Relaxed point defects in CaF2 (Fm-3m)

Each is one defect in a periodic cell, named by the atoms that it adds and removes. Nearby atoms may have rearranged, and its site needn't be the most stable one. Unless it was free, the lattice is the bulk crystal's, which may come from another functional.

One F vacancy (Ca20F39, atomic moments summing to 0.2 μB), relaxed in r2SCAN:
59
Lattice="-2.7196 5.4392 8.1589 8.1589 5.4392 2.7196 -8.1589 5.4392 -2.7196" pbc="T T T"
F -4.075 4.076 -1.358
F -4.098 6.799 -1.362
Ca -2.716 2.718 -0.001
Ca -5.428 5.427 0.01
Ca -0.002 5.44 -0.001
Ca -2.726 8.158 -0.002
F -6.8 6.801 1.343
F -4.07 4.071 1.367
F -1.361 4.084 1.361
F 1.358 4.069 1.359
F -4.077 6.798 1.363
F -1.36 6.801 1.361
F 1.358 6.8 1.359
F -4.082 9.519 1.358
F -1.367 9.516 1.357
F 1.358 9.531 1.359
Ca -0.013 2.735 2.732
Ca -2.719 5.442 2.723
Ca 2.719 5.44 2.718
Ca -5.439 8.161 2.715
Ca -0.002 8.161 2.719
Ca -2.718 10.879 2.72
F -1.369 4.091 4.089
F 1.357 4.085 4.084
F -4.081 6.802 4.079
F -1.36 6.805 4.087
F 1.361 6.8 4.076
F 4.086 6.796 4.078
F 6.813 6.8 4.079
F -9.522 9.516 4.079
F -6.801 9.52 4.08
F -4.081 9.52 4.079
F -1.361 9.521 4.077
F 1.361 9.517 4.078
F -4.082 12.237 4.079
F -1.365 12.242 4.082
Ca -0.002 5.443 5.443
Ca -2.722 8.161 5.441
Ca 2.722 8.159 5.437
Ca -5.444 10.878 5.437
Ca -0.001 10.882 5.433
Ca -2.724 13.598 5.44
F -4.084 6.797 6.794
F -1.362 6.8 6.814
F 1.362 6.803 6.794
F -4.079 9.519 6.798
F -1.36 9.524 6.793
F 1.365 9.529 6.788
F 4.078 9.52 6.799
F -4.088 12.235 6.799
F -1.363 12.239 6.8
F 1.357 12.244 6.791
Ca 0.009 8.173 8.145
Ca 2.716 10.881 8.155
Ca -0.002 13.6 8.158
F 1.358 9.524 9.515
F 4.068 9.51 9.51
F 1.357 12.239 9.515
Ca 5.424 10.866 10.866
